Relaxed point defects in CsInSe2 (C2/c)

Each is one defect in a periodic cell, named by the atoms that it adds and removes. Nearby atoms may have rearranged, and its site needn't be the most stable one. Unless it was free, the lattice is the bulk crystal's, which may come from another functional.

As in place of one Se atom (AsCs16In16Se31, charge +1), loosely relaxed in r2SCAN+rVV10:
64
Lattice="0 -11.5804 0 -11.5809 0 -0.0048 2.8913 0 -16.805" pbc="T T T"
Se -6.071 -0.956 -15.693
Se -3.67 -9.316 -15.624
Se -0.701 -6.435 -15.577
Cs -1.201 -0.418 -15.248
Cs 2.063 -9.276 -15.129
Cs -3.409 -3.746 -15.058
Se 1.638 -2.931 -15.14
Cs -6.363 -6.714 -15.029
In -4.949 -10.892 -13.999
In -2.146 -7.958 -14.007
In -7.512 -2.057 -13.89
In 0.565 -5.005 -13.814
As 1.748 -1.064 -13.492
Se -6.734 -9.583 -12.655
Se -0.532 -9.444 -12.655
Se -9.373 -6.605 -12.666
Se -6.194 -3.851 -12.72
Se -3.671 -6.471 -12.558
Se -3.556 -0.932 -12.535
Se -1.03 -3.781 -12.233
In 0.761 -2.189 -11.272
In -2.097 -10.885 -11.169
In -5.133 -8.113 -11.195
In -7.926 -5.062 -11.197
Cs -9.35 -9.306 -10.141
Cs -0.862 -6.747 -10.141
Cs -3.813 -3.799 -10.05
Cs -6.387 -0.692 -10.131
Se -9.114 -3.354 -9.682
Se -3.631 -9.495 -9.592
Se -6.566 -6.618 -9.609
Se -0.37 -0.495 -9.648
Se -7.932 -10.834 -7.214
Se 0.741 -7.937 -7.188
Se -2.148 -5.067 -7.208
Se -5.062 -2.161 -7.186
Cs 0.755 -2.178 -6.676
Cs -2.119 -10.858 -6.567
Cs -5.058 -7.975 -6.629
Cs -7.975 -5.057 -6.583
In -9.392 -9.394 -5.612
In -0.708 -6.5 -5.586
In -3.61 -3.621 -5.611
In -6.511 -0.713 -5.595
Se -10.829 -11.005 -4.195
Se -5.058 -10.69 -4.184
Se -7.796 -7.942 -4.196
Se -2.327 -7.935 -4.18
Se -5.073 -5.235 -4.225
Se 0.709 -4.876 -4.165
Se -1.976 -2.179 -4.23
Se -8.136 -2.139 -4.181
In -0.709 -9.392 -2.796
In -9.41 -6.494 -2.79
In -6.525 -3.62 -2.816
In -3.598 -0.743 -2.825
Cs -7.955 -10.81 -1.865
Cs -5.068 -7.912 -1.772
Cs -2.198 -5.003 -1.83
Cs -10.905 -2.127 -1.696
Se -2.135 -10.889 -1.207
Se -10.863 -7.934 -1.189
Se -7.98 -5.033 -1.179
Se -4.989 -2.255 -1.24

As in place of one Se atom (AsCs16In16Se31, charge -1), relaxed in r2SCAN+rVV10:
64
Lattice="0 -11.5804 0 -11.5809 0 -0.0048 2.8913 0 -16.805" pbc="T T T"
Se -3.603 -9.393 -15.644
Se -0.679 -6.563 -15.619
Se 2.298 -3.706 -15.634
Se -6.402 -0.842 -15.621
Cs 2.166 -9.388 -15.041
Cs -6.545 -6.467 -14.969
Cs -3.659 -3.577 -15.009
Cs -0.68 -0.763 -14.955
In -5.042 -10.865 -14.057
In -2.17 -7.968 -14.002
In 0.762 -5.047 -14.04
In -8.043 -2.09 -13.921
Se -6.626 -9.385 -12.648
Se -0.565 -9.42 -12.587
Se -9.388 -6.679 -12.619
Se -3.634 -6.34 -12.624
Se -6.36 -3.648 -12.58
Se -0.863 -3.634 -12.641
Se -3.589 -0.856 -12.611
As 2.162 -0.408 -12.594
In 0.807 -2.097 -11.27
In -5.047 -7.957 -11.194
In -7.98 -5.053 -11.168
In -2.146 -10.868 -11.147
Cs -0.683 -6.478 -10.285
Cs -6.531 -0.747 -10.298
Cs -9.353 -9.353 -10.187
Cs -3.577 -3.584 -10.214
Se -3.59 -9.378 -9.579
Se -6.541 -6.557 -9.579
Se -9.531 -3.726 -9.578
Se -0.823 -0.851 -9.564
Se -7.951 -10.868 -7.225
Se 0.717 -7.965 -7.224
Se -2.17 -5.083 -7.226
Se -5.066 -2.169 -7.229
Cs -5.052 -7.963 -6.651
Cs 0.739 -2.171 -6.663
Cs -2.17 -10.864 -6.584
Cs -7.966 -5.067 -6.596
In -9.412 -9.413 -5.639
In -0.719 -6.52 -5.619
In -3.616 -3.616 -5.638
In -6.506 -0.734 -5.619
Se -10.839 -11.02 -4.204
Se -5.077 -10.704 -4.187
Se -7.803 -7.98 -4.211
Se -2.325 -7.952 -4.188
Se -5.05 -5.221 -4.208
Se 0.712 -4.909 -4.191
Se -8.116 -2.165 -4.194
Se -2.008 -2.192 -4.201
In -0.709 -9.409 -2.79
In -9.413 -6.528 -2.801
In -6.499 -3.615 -2.79
In -3.623 -0.744 -2.791
Cs -7.965 -10.853 -1.789
Cs -2.17 -5.06 -1.784
Cs -5.071 -7.943 -1.747
Cs -10.851 -2.162 -1.725
Se -2.162 -10.872 -1.202
Se -10.836 -7.976 -1.19
Se -7.943 -5.089 -1.206
Se -5.051 -2.186 -1.177

As in place of one Se atom (AsCs16In16Se31, atomic moments summing to 0.5 μB), relaxed in r2SCAN+rVV10:
64
Lattice="0 -11.5804 0 -11.5809 0 -0.0048 2.8913 0 -16.805" pbc="T T T"
Se -1.006 -6.242 -15.669
Se -3.633 -9.424 -15.621
Se 2.086 -3.579 -15.647
Se -6.438 -0.796 -15.551
Cs 2.379 -9.688 -15.127
Cs -6.408 -6.619 -15.055
Cs -3.692 -3.551 -15.004
Cs -0.689 -0.763 -14.979
In -2.201 -7.898 -14.075
In -5.017 -10.864 -13.961
In 0.658 -5.057 -14.021
In -7.987 -2.255 -14.017
As 2.162 -6.821 -12.822
Se -0.484 -9.297 -12.716
Se -6.641 -9.426 -12.554
Se -3.667 -6.346 -12.613
Se -6.454 -3.782 -12.62
Se -0.918 -3.58 -12.554
Se -9.394 -0.613 -12.597
Se -3.522 -0.832 -12.532
In -2.068 -10.732 -11.202
In -8.134 -5.212 -11.201
In -5.057 -7.947 -11.144
In 0.72 -2.183 -11.148
Cs -6.553 -0.834 -10.259
Cs -9.388 -9.451 -10.152
Cs -0.756 -6.488 -10.217
Cs -3.713 -3.676 -10.184
Se -3.472 -9.28 -9.575
Se -6.561 -6.534 -9.565
Se -9.446 -3.671 -9.561
Se -0.585 -0.552 -9.588
Se -7.947 -10.872 -7.225
Se 0.739 -7.969 -7.23
Se -2.169 -5.063 -7.224
Se -5.047 -2.173 -7.215
Cs -2.19 -10.89 -6.564
Cs -5.09 -7.992 -6.635
Cs 0.704 -2.186 -6.636
Cs -7.966 -5.083 -6.547
In -9.411 -9.423 -5.628
In -0.72 -6.534 -5.639
In -3.62 -3.631 -5.607
In -6.51 -0.746 -5.622
Se -10.841 -11.032 -4.196
Se -5.082 -10.716 -4.198
Se -7.809 -8.002 -4.178
Se -2.336 -7.971 -4.23
Se -5.056 -5.238 -4.183
Se 0.704 -4.923 -4.207
Se -8.12 -2.182 -4.209
Se -2.018 -2.206 -4.166
In -0.727 -9.414 -2.812
In -9.427 -6.532 -2.802
In -6.508 -3.621 -2.782
In -3.642 -0.75 -2.783
Cs -7.946 -10.899 -1.813
Cs -5.051 -7.991 -1.757
Cs -2.16 -5.108 -1.82
Cs -10.83 -2.206 -1.746
Se -2.197 -10.848 -1.207
Se -10.901 -7.947 -1.198
Se -7.992 -5.061 -1.201
Se -5.101 -2.158 -1.167
